Relaxed structures: R-3c Al2O3(0001) on F-43m InSb(111)A

4 cells of Al2O3(0001) on 4 of InSb(111)A, with [2-1-10] along [10-1]; the film is strained by −2.8% and −2.8% in the plane and +1.5% along its normal. The learned potential PET-MAD placed the film on the substrate, for up to three pairs of terminations. DFT then relaxed up to 6 Å on each side of the interface, with the rest of the substrate held and the rest of the film rigid, and the same atoms of each slab alone.

The interface (64 Al, 24 In, 96 O and 24 Sb atoms), relaxed in r2SCAN+rVV10:
208
Lattice="9.2313 0 0 -4.6157 7.9946 0 0 0 53.76" pbc="T T F"
In 9.188 0.015 6.816
Sb -2.288 3.994 9.349
Sb 2.289 3.996 9.355
Sb 0.003 7.962 9.351
Sb 4.62 7.984 9.754
In 2.422 1.385 10.412
In 6.815 1.385 10.411
In 4.617 5.19 10.41
In -0.002 5.319 10.398
Sb 2.308 1.332 13.265
Sb 6.923 1.332 13.265
Sb 0 5.33 13.265
Sb 4.616 5.33 13.265
In 0 2.665 14.207
In 4.616 2.665 14.207
In -2.308 6.662 14.207
In 2.308 6.662 14.207
Sb 0 2.665 17.033
Sb 4.616 2.665 17.033
Sb -2.308 6.662 17.033
Sb 2.308 6.662 17.033
In 0 0 17.976
In 4.616 0 17.976
In -2.308 3.997 17.976
In 2.308 3.997 17.976
Sb 0 0 20.802
Sb 4.616 0 20.802
Sb -2.308 3.997 20.802
Sb 2.308 3.997 20.802
In 2.308 1.332 21.744
In 6.923 1.332 21.744
In 0 5.33 21.744
In 4.616 5.33 21.744
Sb 2.281 1.23 24.56
Sb 6.873 1.203 24.565
Sb -0.054 5.215 24.571
Sb 4.521 5.301 24.575
In 4.583 2.609 25.421
In -0.049 2.537 25.473
In -2.349 6.545 25.511
In 2.181 6.553 25.63
Sb 4.913 2.881 28.239
Sb 0.288 2.844 28.256
Sb -2.528 7.226 28.255
Sb 2.791 7.227 28.303
In -1.961 4.412 28.945
In 2.575 4.376 28.919
In 0.089 7.88 29.235
Al -0.173 2.395 30.845
Al 4.425 2.497 30.884
Al 2.178 6.503 30.915
Al -2.601 6.56 30.872
O -1.748 5.073 31.22
O 5.196 1.011 31.288
O 7.418 2.526 31.345
O 2.887 4.989 31.269
O 0.497 6.516 31.282
O 0.602 1.005 31.407
O 2.795 2.506 31.357
O 0.628 3.831 31.367
O 5.273 3.866 31.394
O 5.044 6.494 31.409
O -1.627 7.856 31.388
O 2.962 7.885 31.433
Al -0.21 5.13 32.23
Al 2.115 1.141 32.297
Al 6.732 1.163 32.287
Al 4.409 5.122 32.304
Al 2.08 3.779 32.536
Al 6.719 3.8 32.533
Al -0.205 7.797 32.578
Al 4.417 7.806 32.566
O 3.55 1.131 33.545
O 5.993 2.383 33.523
O -0.94 3.909 33.52
O 3.666 3.899 33.538
O 1.232 5.143 33.503
O 5.857 5.119 33.547
O -0.923 6.369 33.507
O 3.685 6.372 33.546
O 1.362 7.895 33.539
O 8.147 1.135 33.568
O 1.397 2.389 33.559
O -3.231 7.891 33.564
Al -0.209 2.475 34.414
Al 4.404 2.477 34.42
Al -2.516 6.465 34.42
Al 2.097 6.469 34.42
Al 2.095 1.139 34.874
Al 6.716 1.14 34.87
Al -0.21 5.135 34.852
Al 4.405 5.139 34.872
O 0.5 1.24 35.737
O 5.116 1.24 35.737
O 2.982 2.473 35.738
O 7.598 2.473 35.738
O 0.503 3.704 35.738
O 5.118 3.704 35.738
O -1.807 5.237 35.737
O 2.808 5.237 35.737
O 0.675 6.471 35.738
O 5.29 6.471 35.738
O -1.805 7.702 35.738
O 2.811 7.702 35.738
Al 2.098 3.805 36.611
Al 6.713 3.805 36.611
Al -0.21 7.802 36.611
Al 4.406 7.802 36.611
Al -0.21 2.473 37.056
Al 4.406 2.473 37.056
Al -2.518 6.47 37.056
Al 2.098 6.47 37.056
O 3.695 1.041 37.929
O 8.311 1.041 37.929
O 1.385 2.573 37.93
O 6.001 2.573 37.93
O -1.095 3.804 37.928
O 3.521 3.804 37.928
O 1.387 5.039 37.929
O 6.003 5.039 37.929
O -0.923 6.57 37.93
O 3.693 6.57 37.93
O -3.403 7.802 37.928
O 1.213 7.802 37.928
Al 2.098 1.14 38.8
Al 6.713 1.14 38.8
Al -0.21 5.138 38.8
Al 4.406 5.138 38.8
Al 2.098 3.805 39.248
Al 6.713 3.805 39.248
Al -0.21 7.802 39.248
Al 4.405 7.802 39.248
O 0.675 1.141 40.12
O 5.29 1.141 40.12
O 2.811 2.372 40.119
O 7.426 2.372 40.119
O 0.5 3.905 40.119
O 5.116 3.905 40.119
O -1.633 5.138 40.12
O 2.982 5.138 40.12
O 0.503 6.369 40.119
O 5.118 6.369 40.119
O -1.807 7.902 40.119
O 2.808 7.902 40.119
Al -0.21 2.473 40.992
Al 4.406 2.473 40.992
Al -2.518 6.47 40.992
Al 2.098 6.47 40.992
Al 2.098 1.14 41.438
Al 6.713 1.14 41.438
Al -0.21 5.138 41.438
Al 4.406 5.138 41.438
O 3.693 1.24 42.311
O 8.308 1.24 42.311
O 1.213 2.472 42.31
O 5.829 2.472 42.31
O -0.92 3.706 42.311
O 3.695 3.706 42.311
O 1.385 5.238 42.311
O 6 5.238 42.311
O -1.095 6.469 42.31
O 3.521 6.469 42.31
O -3.228 7.704 42.311
O 1.387 7.704 42.311
Al 2.098 3.805 43.186
Al 6.713 3.805 43.186
Al -0.21 7.802 43.186
Al 4.406 7.802 43.186
Al -0.21 2.472 43.618
Al 4.406 2.472 43.618
Al -2.517 6.47 43.618
Al 2.098 6.47 43.618
O 0.516 1.055 44.511
O 5.131 1.055 44.511
O 2.816 2.553 44.511
O 7.432 2.553 44.511
O 0.656 3.809 44.511
O 5.272 3.809 44.511
O -1.792 5.052 44.511
O 2.824 5.052 44.511
O 0.508 6.55 44.511
O 5.124 6.55 44.511
O -1.652 7.807 44.511
O 2.964 7.807 44.511
Al 2.098 1.14 45.525
Al 6.713 1.14 45.525
Al -0.21 5.137 45.525
Al 4.406 5.137 45.525
Al 2.098 3.805 45.768
Al 6.714 3.805 45.768
Al -0.21 7.802 45.768
Al 4.406 7.802 45.768
O 3.547 1.062 46.7
O 8.163 1.062 46.7
O 1.44 2.434 46.699
O 6.056 2.434 46.699
O -1.002 3.921 46.699
O 3.614 3.921 46.699
O 1.24 5.059 46.7
O 5.855 5.059 46.7
O -0.868 6.431 46.699
O 3.748 6.431 46.699
O -3.31 7.918 46.699
O 1.306 7.918 46.699
Al -0.21 2.472 46.953
Al 4.406 2.472 46.953
Al -2.518 6.47 46.953
Al 2.098 6.47 46.953

The strained slab of R-3c Al2O3(0001) alone (64 Al and 96 O atoms), relaxed in r2SCAN+rVV10:
160
Lattice="9.2313 0 0 -4.6157 7.9946 0 0 0 30.24" pbc="T T F"
Al -0.223 2.456 7.208
Al 4.393 2.457 7.208
Al -2.531 6.454 7.208
Al 2.085 6.454 7.208
O 0.571 1.008 7.441
O 5.186 1.008 7.441
O 2.742 2.494 7.441
O 7.358 2.494 7.441
O 0.635 3.868 7.441
O 5.251 3.868 7.441
O -1.737 5.005 7.442
O 2.878 5.005 7.441
O 0.434 6.491 7.441
O 5.05 6.491 7.441
O -1.673 7.865 7.442
O 2.943 7.865 7.441
Al 2.085 1.124 8.371
Al 6.701 1.124 8.371
Al -0.223 5.121 8.371
Al 4.393 5.121 8.371
Al 2.085 3.789 8.615
Al 6.701 3.789 8.615
Al -0.223 7.786 8.615
Al 4.393 7.786 8.615
O 3.528 1.119 9.63
O 8.143 1.12 9.63
O 1.368 2.376 9.63
O 5.983 2.375 9.63
O -0.948 3.874 9.63
O 3.668 3.874 9.63
O 1.22 5.117 9.63
O 5.836 5.117 9.63
O -0.94 6.373 9.63
O 3.676 6.373 9.63
O -3.255 7.871 9.63
O 1.36 7.872 9.63
Al -0.223 2.457 10.526
Al 4.393 2.456 10.526
Al -2.53 6.454 10.526
Al 2.085 6.454 10.526
Al 2.085 1.124 10.959
Al 6.701 1.124 10.959
Al -0.223 5.121 10.959
Al 4.393 5.121 10.959
O 0.488 1.224 11.834
O 5.104 1.224 11.834
O 2.97 2.457 11.834
O 7.586 2.457 11.834
O 0.49 3.688 11.834
O 5.106 3.688 11.834
O -1.82 5.221 11.834
O 2.796 5.221 11.834
O 0.662 6.455 11.834
O 5.278 6.455 11.834
O -1.818 7.686 11.834
O 2.798 7.686 11.834
Al 2.085 3.789 12.707
Al 6.701 3.789 12.707
Al -0.222 7.786 12.707
Al 4.393 7.786 12.707
Al -0.222 2.457 13.152
Al 4.393 2.457 13.152
Al -2.53 6.454 13.152
Al 2.085 6.454 13.152
O 3.683 1.025 14.026
O 8.299 1.025 14.026
O 1.372 2.557 14.026
O 5.988 2.557 14.026
O -1.107 3.788 14.024
O 3.509 3.788 14.024
O 1.375 5.023 14.026
O 5.991 5.023 14.026
O -0.935 6.554 14.026
O 3.68 6.554 14.026
O -3.415 7.786 14.024
O 1.201 7.786 14.024
Al 2.085 1.124 14.897
Al 6.701 1.124 14.897
Al -0.223 5.122 14.897
Al 4.393 5.122 14.897
Al 2.085 3.789 15.344
Al 6.701 3.789 15.344
Al -0.223 7.786 15.344
Al 4.393 7.786 15.344
O 0.662 1.125 16.216
O 5.278 1.125 16.216
O 2.798 2.356 16.216
O 7.414 2.356 16.216
O 0.488 3.889 16.216
O 5.104 3.889 16.216
O -1.646 5.122 16.216
O 2.97 5.122 16.216
O 0.49 6.353 16.216
O 5.106 6.353 16.216
O -1.82 7.886 16.216
O 2.796 7.886 16.216
Al -0.222 2.457 17.089
Al 4.393 2.457 17.089
Al -2.53 6.454 17.089
Al 2.085 6.454 17.089
Al 2.085 1.124 17.534
Al 6.701 1.124 17.534
Al -0.222 5.122 17.534
Al 4.393 5.122 17.534
O 3.68 1.224 18.408
O 8.296 1.224 18.408
O 1.201 2.456 18.406
O 5.816 2.456 18.406
O -0.933 3.69 18.407
O 3.683 3.69 18.407
O 1.372 5.222 18.408
O 5.988 5.222 18.408
O -1.107 6.453 18.406
O 3.509 6.453 18.406
O -3.241 7.688 18.407
O 1.375 7.688 18.407
Al 2.085 3.789 19.282
Al 6.701 3.789 19.282
Al -0.222 7.786 19.282
Al 4.393 7.786 19.282
Al -0.222 2.456 19.715
Al 4.394 2.456 19.715
Al -2.53 6.454 19.715
Al 2.086 6.454 19.715
O 0.503 1.039 20.607
O 5.119 1.039 20.607
O 2.804 2.537 20.607
O 7.42 2.537 20.607
O 0.643 3.793 20.607
O 5.259 3.793 20.607
O -1.805 5.036 20.607
O 2.811 5.036 20.607
O 0.496 6.534 20.607
O 5.112 6.534 20.607
O -1.664 7.791 20.607
O 2.951 7.791 20.607
Al 2.085 1.124 21.621
Al 6.701 1.124 21.621
Al -0.223 5.121 21.621
Al 4.393 5.121 21.621
Al 2.086 3.789 21.864
Al 6.701 3.789 21.864
Al -0.222 7.786 21.864
Al 4.393 7.786 21.864
O 3.535 1.046 22.797
O 8.151 1.046 22.797
O 1.428 2.418 22.795
O 6.043 2.418 22.795
O -1.014 3.905 22.795
O 3.601 3.905 22.795
O 1.227 5.043 22.797
O 5.843 5.043 22.797
O -0.88 6.415 22.795
O 3.736 6.415 22.795
O -3.322 7.902 22.795
O 1.294 7.902 22.795
Al -0.222 2.456 23.049
Al 4.393 2.456 23.049
Al -2.53 6.454 23.049
Al 2.086 6.454 23.049

The interface (64 Al, 24 In, 96 O and 24 Sb atoms), relaxed in r2SCAN+rVV10:
208
Lattice="9.2313 0 0 -4.6157 7.9946 0 0 0 53.76" pbc="T T F"
Sb 4.703 0.044 6.974
Sb 9.156 0.042 6.978
Sb 6.927 3.902 6.975
In 2.316 0.722 8.265
In 6.93 1.331 8.271
In -0.515 5.628 8.261
In 5.147 5.63 8.268
Sb 2.31 1.347 11.021
Sb 0.013 5.321 11.022
Sb 4.603 5.32 11.023
Sb 6.924 1.331 11.085
In 0 2.665 11.98
In 4.616 2.665 11.98
In -2.308 6.662 11.98
In 2.308 6.662 11.98
Sb 0 2.665 14.806
Sb 4.616 2.665 14.806
Sb -2.308 6.662 14.806
Sb 2.308 6.662 14.806
In 0 0 15.748
In 4.616 0 15.748
In -2.308 3.997 15.748
In 2.308 3.997 15.748
Sb 0 0 18.575
Sb 4.616 0 18.575
Sb -2.308 3.997 18.575
Sb 2.308 3.997 18.575
In 2.308 1.332 19.517
In 6.923 1.332 19.517
In 0 5.33 19.517
In 4.616 5.33 19.517
Sb 2.308 1.332 22.344
Sb 6.923 1.332 22.344
Sb 0 5.33 22.344
Sb 4.616 5.33 22.344
In 4.595 2.7 23.162
In 2.299 6.657 23.302
In 0.008 2.658 23.366
In -2.286 6.66 23.377
Sb 4.744 1.879 25.867
Sb 1.966 6.596 26.116
Sb 0.131 2.366 26.261
Sb -1.986 6.538 26.251
In 4.61 7.48 26.329
In 6.847 3.744 26.397
In 2.597 3.858 26.448
Sb 4.657 3.49 28.441
In 4.73 0.276 28.765
Al 3.364 2.434 30.579
Al 1.096 6.372 30.667
Al -1.213 2.407 30.783
Al -3.531 6.399 30.79
O -0.43 0.951 31.031
O 4.168 0.986 31.036
O 6.365 2.431 31.05
O -0.362 3.822 31.033
O 1.889 4.947 31.037
O -2.739 4.95 31.049
O 4.048 6.43 31.037
O -2.659 7.809 31.021
O 1.753 2.439 31.054
O 4.244 3.791 31.108
O -0.539 6.449 31.078
O 1.914 7.801 31.056
Al 1.094 1.072 31.965
Al 5.695 1.074 32.002
Al -1.215 5.069 31.978
Al 3.385 5.073 31.995
Al 1.094 3.734 32.216
Al 5.702 3.733 32.246
Al -1.224 7.732 32.242
Al 3.39 7.733 32.215
O 2.525 1.06 33.236
O 7.146 1.064 33.233
O 0.367 2.319 33.227
O 4.992 2.319 33.246
O -1.946 3.82 33.234
O 2.662 3.833 33.248
O 0.218 5.057 33.238
O 4.837 5.067 33.242
O -1.943 6.318 33.234
O 2.679 6.325 33.236
O -4.252 7.816 33.22
O 0.354 7.83 33.244
Al -1.22 2.402 34.128
Al 3.391 2.406 34.118
Al -3.532 6.403 34.131
Al 1.085 6.4 34.12
Al 1.087 1.072 34.559
Al 5.699 1.072 34.575
Al -1.22 5.068 34.566
Al 3.391 5.068 34.57
O -0.512 1.171 35.438
O 4.103 1.171 35.438
O 1.97 2.405 35.438
O 6.585 2.405 35.438
O -0.51 3.636 35.438
O 4.106 3.636 35.438
O -2.82 5.168 35.438
O 1.796 5.168 35.438
O -0.338 6.402 35.438
O 4.277 6.402 35.438
O -2.818 7.633 35.438
O 1.798 7.633 35.438
Al 1.085 3.736 36.311
Al 5.701 3.736 36.311
Al -1.223 7.734 36.311
Al 3.393 7.734 36.311
Al -1.223 2.404 36.757
Al 3.393 2.404 36.757
Al -3.531 6.401 36.757
Al 1.085 6.401 36.757
O 2.683 0.973 37.63
O 7.298 0.973 37.63
O 0.372 2.504 37.63
O 4.988 2.504 37.63
O -2.107 3.736 37.629
O 2.508 3.736 37.629
O 0.375 4.97 37.63
O 4.99 4.97 37.63
O -1.936 6.502 37.63
O 2.68 6.502 37.63
O -4.415 7.733 37.629
O 0.2 7.733 37.629
Al 1.085 1.072 38.501
Al 5.701 1.072 38.501
Al -1.223 5.069 38.501
Al 3.393 5.069 38.501
Al 1.085 3.736 38.949
Al 5.701 3.736 38.949
Al -1.223 7.734 38.949
Al 3.393 7.734 38.949
O -0.338 1.072 39.82
O 4.277 1.072 39.82
O 1.798 2.304 39.82
O 6.413 2.304 39.82
O -0.512 3.836 39.82
O 4.103 3.836 39.82
O -2.646 5.07 39.82
O 1.97 5.07 39.82
O -0.51 6.301 39.82
O 4.106 6.301 39.82
O -2.82 7.833 39.82
O 1.796 7.833 39.82
Al -1.223 2.404 40.693
Al 3.393 2.404 40.693
Al -3.531 6.401 40.693
Al 1.085 6.401 40.693
Al 1.085 1.072 41.138
Al 5.701 1.072 41.138
Al -1.223 5.069 41.138
Al 3.393 5.069 41.138
O 2.68 1.172 42.012
O 7.296 1.172 42.012
O 0.2 2.403 42.01
O 4.816 2.403 42.01
O -1.933 3.638 42.011
O 2.683 3.638 42.011
O 0.372 5.169 42.012
O 4.988 5.169 42.012
O -2.107 6.401 42.01
O 2.508 6.401 42.01
O -4.241 7.635 42.011
O 0.375 7.635 42.011
Al 1.085 3.736 42.886
Al 5.701 3.736 42.886
Al -1.223 7.734 42.886
Al 3.393 7.734 42.886
Al -1.222 2.404 43.319
Al 3.393 2.404 43.319
Al -3.53 6.401 43.319
Al 1.085 6.401 43.319
O -0.497 0.986 44.211
O 4.119 0.986 44.211
O 1.804 2.484 44.211
O 6.419 2.484 44.211
O -0.357 3.741 44.211
O 4.259 3.741 44.211
O -2.805 4.983 44.211
O 1.811 4.983 44.211
O -0.504 6.481 44.211
O 4.111 6.481 44.211
O -2.665 7.738 44.211
O 1.951 7.738 44.211
Al 1.085 1.071 45.225
Al 5.701 1.071 45.225
Al -1.223 5.068 45.225
Al 3.393 5.068 45.225
Al 1.085 3.736 45.468
Al 5.701 3.736 45.468
Al -1.223 7.733 45.468
Al 3.393 7.733 45.468
O 2.535 0.993 46.401
O 7.15 0.993 46.401
O 0.427 2.365 46.399
O 5.043 2.365 46.399
O -2.015 3.852 46.399
O 2.601 3.852 46.399
O 0.227 4.99 46.401
O 4.843 4.99 46.401
O -1.88 6.362 46.399
O 2.735 6.362 46.399
O -4.322 7.849 46.399
O 0.293 7.849 46.399
Al -1.223 2.404 46.654
Al 3.393 2.404 46.654
Al -3.531 6.401 46.654
Al 1.085 6.401 46.654
